Relaxed point defects in GeSSe (P-1)

Each is one defect in a periodic cell, named by the atoms that it adds and removes. Nearby atoms may have rearranged, and its site needn't be the most stable one. Unless it was free, the lattice is the bulk crystal's, which may come from another functional.

One S vacancy (Ge16S15Se16, charge +2), loosely relaxed in r2SCAN+rVV10:
47
Lattice="5.0287 -8.212 5.8655 5.0008 8.2804 5.9845 -2.5988 0.0894 12.0105" pbc="T T T"
Se 1.046 1.005 3.125
Ge 4.345 -0.991 5.162
S 3.35 -2.85 5.907
S 3.57 0.975 5.908
S 3.553 5.309 5.862
S -0.159 -0.991 6.33
Ge 5.663 1.155 6.71
Ge 3.627 -2.742 8.098
Ge 3.792 5.346 8.11
Se 2.791 -4.943 8.712
Se 2.854 3.291 8.805
Se 2.618 -0.831 8.92
Se -0.032 1.471 8.889
Se 5.91 -3.04 8.965
Se 6.049 1.053 9.025
Se 5.953 5.142 9.049
Ge 5.031 -5.156 9.075
Ge 5.03 3.054 9.749
Ge 3.051 -1.006 11.24
S 8.768 0.875 11.733
S 1.958 5.257 11.828
S 2.125 -2.921 11.903
S 2.262 0.973 11.935
S -0.916 -0.787 11.99
S 5.15 -0.783 11.982
S 5.322 3.066 11.962
Ge -1.793 1.137 12.719
Ge 4.364 1.198 12.698
Ge 3.528 -7.894 13.432
Ge 2.522 5.153 13.972
Ge 2.373 -2.858 14.125
Se 7.731 -0.871 14.671
Se 1.354 -0.855 14.849
Se 1.503 3.276 14.928
Se 4.67 5.038 14.945
Se 1.487 -4.915 14.969
Se 4.593 -2.986 14.969
Se 4.724 1.05 15.026
Ge 3.701 -5.012 15.774
Ge 3.724 3.032 15.811
Ge 7.956 -1.054 16.99
Ge 2.003 7.22 17.212
S 7.089 0.898 17.801
S 4.108 -5.125 17.986
S 3.828 -0.732 17.973
S 4.054 3.106 18.003
Se 6.68 -0.892 20.67

One S vacancy (Ge16S15Se16), loosely relaxed in r2SCAN+rVV10:
47
Lattice="5.0287 -8.212 5.8655 5.0008 8.2804 5.9845 -2.5988 0.0894 12.0105" pbc="T T T"
Se 1.004 0.958 3.02
Ge 4.375 -1.154 5.294
S 0.116 -0.67 5.889
S 3.519 5.377 5.927
S 3.537 0.807 6.011
S 3.55 -3.078 6.06
Ge 5.644 1.116 6.727
Ge 3.778 5.378 8.149
Ge 3.711 -3.062 8.305
Se -0.141 1.33 8.614
Se 2.846 3.302 8.831
Se 2.679 -5.117 8.899
Se 2.691 -1.025 8.902
Se 6.065 1.069 9.042
Se 5.956 5.132 9.068
Se 5.764 -3.395 9.466
Ge 5.021 3.059 9.755
Ge 4.779 -5.52 9.953
Ge 3.063 -1.056 11.219
S 8.671 1.01 11.768
S -1.038 -0.657 11.89
S 2.227 0.905 11.919
S 2.155 5.334 11.942
S 2.092 -2.916 11.964
S 5.151 -0.767 11.982
S 5.282 3.057 11.979
Ge 4.299 -6.811 12.162
Ge 4.313 1.19 12.698
Ge 2.382 -2.839 14.176
Ge 2.419 5.384 14.167
Se 7.667 -0.907 14.734
Se 1.542 -4.917 14.942
Se 4.643 -2.988 14.87
Se 1.473 3.325 14.892
Se 1.319 -0.906 14.994
Se 4.659 1.066 15.021
Se 4.605 5.134 15.057
Ge 3.82 -5.089 15.592
Ge 3.663 3.069 15.766
Ge 8.047 -0.976 17.058
Ge 1.848 7.343 17.188
S 4.24 -5.134 17.798
S 7.128 0.947 17.756
S 3.88 -0.746 18.011
S 3.956 3.085 17.986
Ge 3.169 -6.931 18.56
Se 6.439 -0.822 20.742

One S vacancy (Ge16S15Se16, charge -2), loosely relaxed in r2SCAN+rVV10:
47
Lattice="5.0287 -8.212 5.8655 5.0008 8.2804 5.9845 -2.5988 0.0894 12.0105" pbc="T T T"
Se 0.973 1.114 3.187
Ge 4.374 7.18 5.278
S 3.602 0.917 5.825
S 3.367 -2.89 5.852
S 3.355 5.323 5.98
S 0.027 -0.788 6.17
Ge 5.649 -7.093 6.782
Ge 3.78 -2.944 8.077
Ge 3.673 5.329 8.193
Se 2.859 -4.953 8.795
Se 5.966 -2.97 8.826
Se 2.655 -0.956 8.815
Se 6.054 1.02 8.918
Se 2.772 3.226 8.87
Se 5.913 5.064 8.952
Se -0.354 0.947 9.219
Ge 5.006 2.997 9.66
Ge 5.026 -5.007 10.128
Ge 3.101 -1.038 11.106
S 2.234 -2.952 11.88
S 5.202 -0.761 11.872
S 2.281 0.915 11.875
S 8.584 0.928 11.85
S 5.327 3.036 11.872
S 2.053 5.33 11.981
S -1.19 -0.804 12.194
Ge 4.317 -6.78 12.595
Ge 4.373 1.178 12.635
Ge 2.5 -2.927 14.11
Ge 2.397 5.362 14.174
Se 1.421 -0.93 14.786
Se 7.707 -0.918 14.836
Se 1.55 -4.943 14.884
Se 4.699 -3.218 14.925
Se 4.782 1.092 14.945
Se 1.51 3.291 14.942
Se 4.649 5.133 14.921
Ge 3.753 3.084 15.686
Ge 3.764 -5.28 15.783
Ge 1.77 -0.989 17.117
Ge 8.033 -0.941 17.203
S 3.886 -0.728 17.832
S 7.055 0.895 17.879
S 4.061 3.1 17.904
S 3.96 -5.116 18.003
Ge 3.1 1.224 18.599
Se 6.433 -0.863 20.83

One S vacancy (Ge16S15Se16, charge -1, atomic moments summing to 0.7 μB), relaxed in r2SCAN+rVV10:
47
Lattice="5.0287 -8.212 5.8655 5.0008 8.2804 5.9845 -2.5988 0.0894 12.0105" pbc="T T T"
Se 1.017 0.964 3.064
Ge 4.371 -1.132 5.215
S 3.557 0.848 5.915
S 3.475 5.373 5.948
S 3.473 -3.008 5.979
S 0.065 -0.596 6.023
Ge 3.705 -3.052 8.223
Ge 3.739 5.389 8.17
Se 2.684 -5.091 8.781
Se 2.789 3.301 8.821
Se 2.648 -1.029 8.859
Se 6.027 1.046 8.992
Se -0.225 1.097 8.966
Se 5.929 5.102 9.047
Se 5.798 -3.3 9.254
Ge 4.976 3.032 9.712
Ge 4.787 -5.432 9.994
Ge 3.047 -1.072 11.167
S 8.695 0.977 11.782
S 2.136 -2.959 11.929
S 5.137 -0.789 11.938
S 2.215 0.889 11.891
S 5.264 3.025 11.932
S 2.151 5.366 11.928
S -1.046 -0.73 11.962
Ge 4.244 -6.695 12.425
Ge 4.301 1.161 12.673
Ge -1.846 1.231 12.774
Ge 2.455 -2.916 14.146
Ge 2.418 5.381 14.142
Se 7.681 -0.875 14.763
Se 1.582 -4.96 14.937
Se 4.701 -3.12 14.862
Se 1.373 -0.957 14.901
Se 1.49 3.317 14.885
Se 4.676 1.058 14.992
Se 4.622 5.129 14.995
Ge 3.843 -5.191 15.701
Ge 3.692 3.072 15.728
Ge 8.05 -0.9 17.11
Ge 1.857 7.314 17.205
S 7.062 0.952 17.802
S 4.144 -5.103 17.918
S 3.982 3.092 17.95
S 3.878 -0.746 17.954
Ge 3.055 1.21 18.679
Se 6.432 -0.844 20.762

One S vacancy (Ge16S15Se16, charge +1, atomic moments summing to 0.6 μB), relaxed in r2SCAN+rVV10:
47
Lattice="5.0287 -8.212 5.8655 5.0008 8.2804 5.9845 -2.5988 0.0894 12.0105" pbc="T T T"
Se 0.936 0.985 3.083
Ge 3.311 -1.176 5.022
S 3.056 0.971 5.825
S 3.585 5.249 5.894
S 4.955 -2.232 6.107
S 0.09 -0.87 6.11
Ge 4.742 1.751 6.983
Ge 4.101 -2.711 8.121
Ge 3.978 5.329 8.075
Se 2.997 -4.8 8.467
Se 3.166 3.074 8.578
Se 2.688 -0.95 8.847
Se 5.988 0.905 8.832
Se -0.377 1.105 9.089
Se 6.125 5.007 9.065
Se 6.096 -3.137 9.311
Ge 4.99 -5.208 9.678
Ge 5.263 2.912 9.841
Ge 3.075 -1.069 11.174
Ge 3.053 7.112 11.208
S 8.608 0.86 11.742
S 5.11 -5.202 11.913
S 2.084 -2.912 11.909
S 5.19 -0.834 11.929
S 2.3 0.901 11.943
S 2.091 5.231 11.892
S -1.103 -0.8 12.04
S 5.342 2.997 12.031
Ge 4.24 -7.1 12.633
Ge 4.387 1.086 12.741
Ge 2.354 -2.796 14.139
Ge 2.372 5.26 14.12
Se 7.755 -1.075 14.726
Se 1.364 -0.73 14.767
Se 1.408 3.208 14.852
Se 1.416 -4.807 15.01
Se 4.573 -3.053 14.96
Se 4.542 5.023 15.043
Se 4.758 1.037 15.068
Ge 3.668 -5.098 15.738
Ge 3.577 2.975 15.754
Ge 1.863 7.241 17.124
S 7.208 0.857 17.724
S 4.067 -5.192 17.942
S 3.849 2.822 17.986
Ge 3.071 -7.055 18.618
Se 6.435 -0.914 20.682

One S vacancy (Ge16S15Se16, charge +2), relaxed in HSE06:
47
Lattice="5.0287 -8.212 5.8655 5.0008 8.2804 5.9845 -2.5988 0.0894 12.0105" pbc="T T T"
Se 1.098 1.053 3.071
Ge 4.352 -1 5.18
S 3.369 -2.851 5.928
S 3.561 0.945 5.932
S 3.565 5.327 5.883
S -0.207 -1.027 6.385
Ge 5.65 1.165 6.695
Ge 3.621 -2.745 8.112
Ge 3.802 5.343 8.121
Se 2.788 -4.94 8.693
Se 2.858 3.289 8.789
Se 2.606 -0.847 8.944
Se -0.04 1.478 8.897
Ge 5.024 -5.155 9.026
Se 5.864 -3.04 8.971
Se 6.063 1.06 8.998
Se 5.954 5.102 9.04
Ge 5.021 3.032 9.725
Ge 3.056 -1.015 11.254
S 8.796 0.877 11.736
S 2.115 -2.897 11.936
S 5.296 3.054 11.934
S 1.932 5.265 11.856
S -0.913 -0.775 11.994
S 5.149 -0.766 11.961
S 2.261 0.944 11.955
Ge -1.769 1.158 12.683
Ge 4.356 1.197 12.686
Ge 3.519 -7.896 13.446
Ge 2.523 5.175 13.983
Ge 2.37 -2.836 14.147
Se 7.789 -0.87 14.704
Se 1.333 -0.86 14.883
Se 1.513 3.296 14.93
Se 4.674 5.012 14.912
Se 1.504 -4.903 14.956
Se 4.569 -2.955 14.993
Se 4.732 1.057 15.003
Ge 3.709 -5.003 15.752
Ge 3.719 3.023 15.781
Ge 7.942 -1.071 17.021
Ge 2.021 7.223 17.23
S 7.081 0.868 17.826
S 4.121 -5.125 17.948
S 3.828 -0.707 17.963
S 4.038 3.095 17.968
Se 6.702 -0.895 20.696

One S vacancy (Ge16S15Se16, charge +1, atomic moments summing to 0.6 μB), relaxed in HSE06:
47
Lattice="5.0287 -8.212 5.8655 5.0008 8.2804 5.9845 -2.5988 0.0894 12.0105" pbc="T T T"
Se 1.141 1.048 3.059
Ge 4.302 -1.004 5.212
S 3.553 0.974 5.931
S 3.57 5.331 5.872
S 3.301 -2.806 6.007
S -0.225 -1.013 6.37
Ge 3.815 5.35 8.106
Ge 3.559 -2.719 8.223
Ge 4.957 -5.178 8.397
Se -0.049 1.538 8.771
Se 2.856 3.303 8.771
Se 2.662 -4.815 8.887
Se 5.773 -3.043 9.033
Se 2.537 -0.791 8.996
Se 6.055 1.043 8.958
Se 5.967 5.082 9.018
Ge 5.022 3.013 9.697
Ge 3.032 -1.014 11.272
S 8.926 0.872 11.763
S 1.908 5.263 11.832
S -0.831 -0.879 11.865
S 5.153 -0.762 11.912
S 5.32 3.035 11.897
S 2.156 -2.926 11.98
S 2.256 0.944 12.005
Ge -1.607 1.037 12.719
Ge 4.373 1.189 12.667
Ge 3.473 -7.891 13.423
Ge 2.483 5.162 13.968
Ge 2.374 -2.81 14.189
Se 7.794 -0.869 14.692
Se 4.647 4.991 14.842
Se 1.284 -0.866 14.909
Se 1.49 3.292 14.941
Se 1.52 -4.873 15.031
Se 4.715 1.026 14.984
Se 4.57 -2.94 15.05
Ge 3.717 3.008 15.741
Ge 3.737 -5.009 15.78
Ge 7.93 -1.073 17.007
Ge 2.061 7.212 17.213
S 7.044 0.858 17.793
S 4.293 -5.231 17.925
S 3.814 -0.69 17.895
S 4.056 3.095 17.927
Ge 3.056 1.256 18.661
Se 6.685 -0.898 20.694

One S vacancy (Ge16S15Se16), loosely relaxed in HSE06:
47
Lattice="5.0287 -8.212 5.8655 5.0008 8.2804 5.9845 -2.5988 0.0894 12.0105" pbc="T T T"
Se 1.003 0.957 3.01
Ge 4.378 -1.157 5.32
S 0.115 -0.663 5.876
S 3.539 0.795 6.02
S 3.521 5.388 5.958
S 3.556 -3.067 6.097
Ge 5.639 1.124 6.704
Ge 3.786 5.38 8.169
Ge 3.723 -3.074 8.332
Se -0.141 1.345 8.566
Se 2.844 3.312 8.826
Se 2.668 -5.11 8.916
Se 2.705 -1.052 8.93
Se 6.044 1.083 9.011
Se 5.955 5.116 9.066
Se 5.764 -3.388 9.494
Ge 5.007 3.057 9.738
Ge 4.778 -5.518 9.926
Ge 3.066 -1.055 11.237
S 8.669 0.995 11.778
S -1.047 -0.643 11.898
S 2.229 0.897 11.922
S 2.09 -2.9 11.977
S 5.148 -0.759 11.972
S 5.273 3.048 11.952
S 2.15 5.353 11.975
Ge 4.31 -6.81 12.122
Ge 4.31 1.191 12.674
Ge 2.396 -2.834 14.18
Ge 2.422 5.387 14.189
Se 7.683 -0.917 14.762
Se 1.55 -4.898 14.942
Se 4.642 -2.993 14.869
Se 1.471 3.342 14.904
Se 1.333 -0.928 15.028
Se 4.662 1.084 14.987
Se 4.602 5.113 15.053
Ge 3.82 -5.094 15.559
Ge 3.656 3.063 15.747
Ge 8.052 -0.978 17.078
Ge 1.851 7.339 17.212
S 7.15 0.949 17.75
S 4.214 -5.159 17.757
S 3.876 -0.73 18.003
S 3.955 3.078 17.956
Ge 3.153 -6.932 18.559
Se 6.446 -0.831 20.773

One S vacancy (Ge16S15Se16, charge -1, atomic moments summing to 0.7 μB), relaxed in HSE06:
47
Lattice="5.0287 -8.212 5.8655 5.0008 8.2804 5.9845 -2.5988 0.0894 12.0105" pbc="T T T"
Se 1.017 0.973 3.04
Ge 4.373 -1.138 5.24
S 3.559 0.834 5.924
S 3.47 -3.003 5.996
S 0.075 -0.588 6.007
S 3.474 5.376 5.969
Ge 3.721 -3.051 8.228
Ge 3.743 5.384 8.181
Se 2.693 -5.073 8.789
Se 2.792 3.307 8.825
Se 2.662 -1.05 8.889
Se -0.252 1.102 8.929
Se 6.007 1.066 8.957
Se 5.921 5.09 9.046
Se 5.799 -3.303 9.261
Ge 4.967 3.033 9.705
Ge 4.796 -5.43 9.969
Ge 3.055 -1.077 11.187
S 8.687 0.967 11.79
S 5.139 -0.778 11.93
S 2.221 0.873 11.899
S 5.26 3.019 11.915
S 2.14 -2.947 11.953
S -1.061 -0.715 11.957
S 2.153 5.38 11.959
Ge 4.255 -6.696 12.393
Ge 4.3 1.163 12.649
Ge -1.863 1.233 12.76
Ge 2.462 -2.908 14.16
Ge 2.423 5.385 14.163
Se 7.704 -0.897 14.81
Se 1.586 -4.943 14.935
Se 4.695 -3.139 14.864
Se 1.384 -0.968 14.935
Se 1.485 3.335 14.891
Se 4.682 1.08 14.959
Se 4.62 5.11 14.994
Ge 3.832 -5.2 15.681
Ge 3.68 3.068 15.707
Ge 8.057 -0.896 17.145
Ge 1.85 7.31 17.229
S 7.08 0.957 17.813
S 4.123 -5.12 17.888
S 3.872 -0.732 17.943
S 3.982 3.084 17.918
Ge 3.051 1.217 18.651
Se 6.441 -0.855 20.793

One S vacancy (Ge16S15Se16, charge -2), relaxed in HSE06:
47
Lattice="5.0287 -8.212 5.8655 5.0008 8.2804 5.9845 -2.5988 0.0894 12.0105" pbc="T T T"
Se 0.977 1.142 3.163
Ge 4.377 7.183 5.302
S 3.601 0.907 5.833
S 3.364 -2.872 5.884
S 3.352 5.34 6.003
S 0.031 -0.779 6.183
Ge 5.643 -7.088 6.765
Ge 3.789 -2.935 8.097
Ge 3.678 5.341 8.206
Se 2.868 -4.932 8.803
Se 5.961 -2.971 8.841
Se 2.652 -0.972 8.842
Se 6.027 1.021 8.89
Se 2.786 3.246 8.872
Se 5.903 5.042 8.943
Se -0.374 0.946 9.156
Ge 5 2.989 9.655
Ge 5.04 -4.998 10.097
Ge 3.104 -1.044 11.122
S 2.246 -2.937 11.916
S 5.193 -0.758 11.868
S 2.282 0.899 11.878
S 8.586 0.919 11.864
S 5.328 3.019 11.858
S 2.054 5.341 11.995
S -1.191 -0.784 12.186
Ge 4.318 -6.775 12.558
Ge 4.367 1.174 12.616
Ge 2.506 -2.922 14.137
Ge 2.403 5.369 14.178
Se 1.428 -0.939 14.816
Se 1.551 -4.936 14.872
Se 4.695 -3.245 14.929
Se 7.705 -0.931 14.878
Se 4.783 1.108 14.919
Se 1.52 3.31 14.944
Se 4.639 5.116 14.908
Ge 3.75 -5.296 15.748
Ge 3.748 3.077 15.674
Ge 1.772 -0.988 17.138
Ge 8.045 -0.945 17.233
S 3.882 -0.715 17.824
S 7.069 0.881 17.899
S 4.061 3.085 17.882
S 3.947 -5.135 17.957
Ge 3.093 1.224 18.58
Se 6.458 -0.871 20.861
